Relaxed structures from a DFT study of La in place of Zr paired with a vacancy of O at the 180° domain wall on (010) in polar orthorhombic (Pca21) ZrO2

They can include metastable forms and reference structures, such as a clean host or a free molecule. Learned potentials proposed many of the starting structures, and made any amorphous part.

The defect with the wall at one place (LaO111Zr55, charge +1), relaxed in r2SCAN+rVV10:
167
Lattice="5.0826 5.2714 0 -5.0826 5.2714 0 0.0007 0.0002 35.3542" pbc="T T T"
O -1.242 1.374 0.226
O -3.784 6.525 0.226
O 1.299 6.525 0.227
O -1.242 6.646 0.226
Zr 0.061 2.808 1.145
Zr -2.48 5.091 1.146
Zr 2.603 5.091 1.146
Zr 0.061 8.079 1.145
O -3.126 3.305 2.128
O 1.957 3.305 2.128
O -0.584 4.594 2.128
O -0.584 9.866 2.128
O -0.561 1.962 2.903
O -3.102 5.937 2.903
O 1.98 5.937 2.903
O -0.561 7.234 2.902
Zr 0.098 0.167 3.843
Zr 0.097 5.439 3.842
Zr -2.444 7.733 3.842
Zr 2.639 7.733 3.842
O -1.178 3.871 4.834
O -3.719 4.03 4.836
O 1.363 4.029 4.833
O -1.177 9.142 4.834
O -1.163 1.229 5.243
O -1.163 6.501 5.242
O -3.705 6.672 5.242
O 1.378 6.672 5.242
Zr 0.095 2.798 6.181
Zr -2.445 5.104 6.181
Zr 2.634 5.103 6.179
Zr 0.096 8.069 6.179
O -3.14 3.334 7.205
O 1.945 3.331 7.201
O -0.593 4.572 7.197
O -0.603 9.837 7.205
O -0.573 1.945 7.926
O -3.111 5.96 7.925
O 1.971 5.955 7.923
O -0.571 7.217 7.926
Zr 0.117 0.164 8.871
Zr 0.12 5.433 8.877
Zr -2.415 7.744 8.874
Zr 2.659 7.739 8.877
O -1.161 3.862 9.885
O -3.705 4.049 9.894
O 1.386 4.04 9.894
O -1.148 9.132 9.916
O -1.128 1.209 10.293
O -1.13 6.493 10.289
O -3.672 6.684 10.278
O 1.406 6.687 10.277
Zr 0.124 2.784 11.217
Zr -2.432 5.118 11.214
Zr 2.66 5.097 11.236
Zr 0.125 8.065 11.228
O -3.128 3.357 12.247
O -0.617 4.549 12.24
O 1.943 3.333 12.27
O -0.638 9.797 12.368
O 1.954 5.986 12.929
O -0.549 1.927 12.964
O -3.088 5.989 12.983
O -0.559 7.229 12.977
Zr -2.36 2.483 13.88
Zr 0.118 5.409 13.865
Zr -2.373 7.753 13.946
Zr -4.906 5.434 13.974
O -3.653 4.01 14.933
O 1.425 4.061 14.876
O -1.109 3.821 14.953
O -1.094 6.463 15.274
O -3.64 6.712 15.338
O 1.438 6.663 15.253
O -1.097 9.145 15.314
O -1.11 1.16 15.356
Zr 2.515 5.161 16.23
Zr 0.165 2.83 16.335
Zr -2.358 5.12 16.292
Zr 0.237 7.908 16.291
O -0.508 4.685 17.259
O 1.982 3.468 17.35
O -3.33 3.553 17.426
O -0.722 2.024 17.906
O -2.937 6.107 17.935
O 1.919 6.084 17.948
O -0.555 7.486 18.064
La -4.962 5.298 18.898
Zr 0.092 5.451 19.081
Zr -2.466 7.765 19.105
Zr 2.624 7.759 19.12
O -1.138 3.891 19.974
O 1.362 4.073 20.012
O -3.637 3.953 20.146
O -1.23 9.06 20.158
O -1.18 6.486 20.391
O 1.334 6.644 20.408
O -3.707 6.675 20.427
O -1.247 1.317 20.468
Zr 0.08 2.788 21.426
Zr -2.434 5.101 21.461
Zr 2.638 5.107 21.451
Zr 0.101 8.051 21.474
O -3.118 3.306 22.441
O 1.939 3.312 22.393
O -0.581 4.591 22.372
O -0.57 9.871 22.397
O -0.591 1.958 23.162
O -3.144 5.946 23.156
O 1.926 5.948 23.155
O -0.624 7.208 23.154
Zr 0.055 0.169 24.146
Zr 0.051 5.434 24.147
Zr -2.502 7.732 24.14
Zr 2.6 7.724 24.161
O 1.289 3.891 25.073
O -1.248 4.008 25.069
O 3.83 4.004 25.064
O 1.292 9.159 25.08
O 1.32 1.372 25.514
O -1.224 6.526 25.511
O 3.864 6.52 25.52
O 1.315 6.634 25.514
Zr 0.021 2.807 26.466
Zr -2.522 5.091 26.463
Zr 2.562 5.086 26.464
Zr 0.017 8.077 26.461
O -1.878 3.297 27.413
O -4.422 4.599 27.417
O 0.663 4.597 27.418
O -1.88 8.568 27.414
O 0.659 1.958 28.195
O -1.883 5.938 28.195
O 3.198 5.937 28.196
O 0.657 7.23 28.193
Zr 0.005 0.165 29.16
Zr 0.006 5.438 29.16
Zr -2.535 7.73 29.161
Zr 2.547 7.73 29.159
O 1.276 3.874 30.115
O -1.266 4.023 30.113
O 3.817 4.022 30.114
O 1.276 9.145 30.114
O -1.266 1.388 30.536
O -3.807 6.51 30.536
O 1.276 6.51 30.535
O -1.265 6.659 30.536
Zr 0.007 2.802 31.49
Zr -2.534 5.095 31.49
Zr 2.548 5.095 31.49
Zr 0.007 8.073 31.49
O -1.881 3.303 32.455
O -4.423 4.595 32.455
O 0.66 4.595 32.454
O -1.881 8.574 32.455
O 0.667 1.964 33.235
O -1.874 5.934 33.235
O 3.208 5.934 33.235
O 0.667 7.236 33.235
Zr 0.026 0.173 34.187
Zr 0.026 5.445 34.187
Zr -2.515 7.725 34.187
Zr 2.568 7.725 34.187
O -1.215 3.892 35.133
O -3.756 4.006 35.132
O 1.326 4.006 35.132
O -1.215 9.164 35.133

The defect with the wall at one place (LaO111Zr55, charge +1), relaxed in r2SCAN+rVV10:
167
Lattice="5.0826 5.2714 0 -5.0826 5.2714 0 0.0007 0.0002 35.3542" pbc="T T T"
O -1.242 1.368 0.227
O -3.786 6.52 0.23
O 1.297 6.519 0.23
O -1.242 6.64 0.227
Zr 0.057 2.806 1.146
Zr 0.057 8.078 1.146
Zr -2.484 5.09 1.15
Zr 2.598 5.09 1.15
O -3.133 3.307 2.122
O 1.95 3.307 2.123
O -0.588 4.6 2.122
O -0.588 9.871 2.122
O -0.576 1.973 2.9
O -3.113 5.942 2.902
O 1.969 5.942 2.901
O -0.576 7.245 2.901
Zr 0.075 0.179 3.838
Zr 0.074 5.451 3.839
Zr -2.465 7.742 3.843
Zr 2.617 7.743 3.842
O -1.205 3.889 4.823
O -3.745 4.043 4.822
O 1.339 4.044 4.822
O -1.206 9.16 4.825
O -1.192 1.246 5.233
O 1.348 1.416 5.235
O -1.191 6.518 5.236
O 1.348 6.686 5.234
Zr 0.063 2.819 6.168
Zr -2.478 5.124 6.174
Zr 2.605 5.125 6.172
Zr 0.066 8.089 6.171
O -3.17 3.354 7.183
O 1.903 3.361 7.189
O -0.629 4.596 7.188
O -0.631 9.865 7.185
O -0.613 1.976 7.905
O -3.151 5.983 7.911
O 1.929 5.985 7.912
O -0.61 7.246 7.912
Zr 0.071 0.195 8.86
Zr 0.08 5.465 8.859
Zr -2.469 7.773 8.86
Zr 2.617 7.77 8.865
O -1.203 3.896 9.879
O -3.752 4.073 9.869
O 1.344 4.087 9.895
O -1.218 9.167 9.872
O -1.188 1.249 10.247
O 1.357 1.462 10.262
O -1.18 6.528 10.262
O 1.361 6.725 10.278
Zr 0.063 2.839 11.213
Zr -2.47 5.159 11.194
Zr 2.605 5.163 11.218
Zr 0.05 8.102 11.197
O 4.407 4.582 12.224
O -3.251 3.422 12.256
O 1.832 3.435 12.328
O -0.666 4.604 12.272
O -0.683 1.959 12.877
O -3.141 6.037 12.898
O 1.902 6.001 12.98
O -0.613 7.234 12.96
Zr 0.138 0.195 13.841
Zr 0.104 5.467 13.929
Zr -2.413 7.83 13.919
Zr 2.597 7.827 13.869
O -1.193 3.881 14.911
O -1.139 9.222 14.925
O -3.706 4.166 15.005
O -1.158 1.252 15.182
O 1.336 1.547 15.168
O 1.357 4.149 15.243
O -1.173 6.524 15.331
O 1.357 6.857 15.31
Zr -0.032 2.74 16.219
Zr -2.44 5.186 16.321
Zr 2.658 5.367 16.295
Zr -0.003 8.098 16.329
O -0.72 4.442 17.338
O -3.514 3.693 17.516
O 3.581 3.994 17.476
O -3.29 6.624 17.643
O -1.069 1.774 17.668
O 1.74 5.962 17.985
O -0.589 7.066 18.044
La -4.968 5.306 18.903
Zr 0.032 5.355 19.09
Zr 2.511 7.644 19.111
Zr -2.308 7.736 19.126
O 1.301 3.805 19.841
O -1.265 3.952 19.997
O 1.357 8.976 20.198
O -1.245 9.188 20.199
O -1.276 1.325 20.421
O -1.205 6.488 20.431
O 1.297 6.498 20.442
O -3.656 6.595 20.438
Zr 0.062 2.72 21.382
Zr -2.497 5.015 21.464
Zr 2.585 5.061 21.459
Zr 0.035 7.992 21.506
O 0.718 4.524 22.324
O -1.772 3.268 22.427
O -4.351 4.524 22.436
O -1.828 8.54 22.463
O 0.721 1.884 23.119
O -1.786 5.913 23.132
O 3.271 5.907 23.134
O 0.758 7.135 23.164
Zr 0.04 0.114 24.148
Zr 0.047 5.364 24.128
Zr 2.598 7.696 24.147
Zr -2.509 7.678 24.152
O 1.294 3.815 25.08
O -1.24 3.993 25.103
O 3.842 3.992 25.105
O 1.305 9.081 25.098
O -1.232 1.357 25.495
O 1.309 6.443 25.499
O -3.778 6.451 25.5
O -1.224 6.61 25.49
Zr 0.035 2.758 26.482
Zr -2.505 5.054 26.485
Zr 2.577 5.057 26.482
Zr 0.036 8.02 26.473
O 0.716 4.536 27.449
O -1.83 8.541 27.446
O -1.823 3.276 27.452
O -4.368 4.536 27.451
O 0.719 1.901 28.182
O -1.823 5.92 28.184
O 3.26 5.921 28.18
O 0.72 7.172 28.181
Zr 0.033 0.127 29.169
Zr 0.033 5.4 29.17
Zr -2.51 7.703 29.172
Zr 2.572 7.702 29.174
O 1.294 3.838 30.127
O -1.248 4.001 30.127
O 3.834 4.001 30.125
O 1.295 9.109 30.128
O -1.246 1.363 30.539
O -3.789 6.479 30.54
O 1.294 6.479 30.54
O -1.245 6.634 30.54
Zr 0.02 2.779 31.498
Zr -2.52 5.072 31.503
Zr 2.563 5.072 31.503
Zr 0.02 8.05 31.499
O -1.87 3.281 32.461
O 0.667 4.578 32.46
O -1.871 8.552 32.461
O 0.667 9.85 32.46
O 0.675 1.948 33.24
O -1.869 5.92 33.241
O 3.213 5.92 33.24
O 0.675 7.219 33.24
Zr 0.029 0.161 34.191
Zr 0.029 5.432 34.191
Zr -2.513 7.715 34.195
Zr 2.57 7.716 34.195
O -1.217 3.886 35.135
O -3.756 4 35.131
O 1.327 4 35.131
O -1.217 9.157 35.134
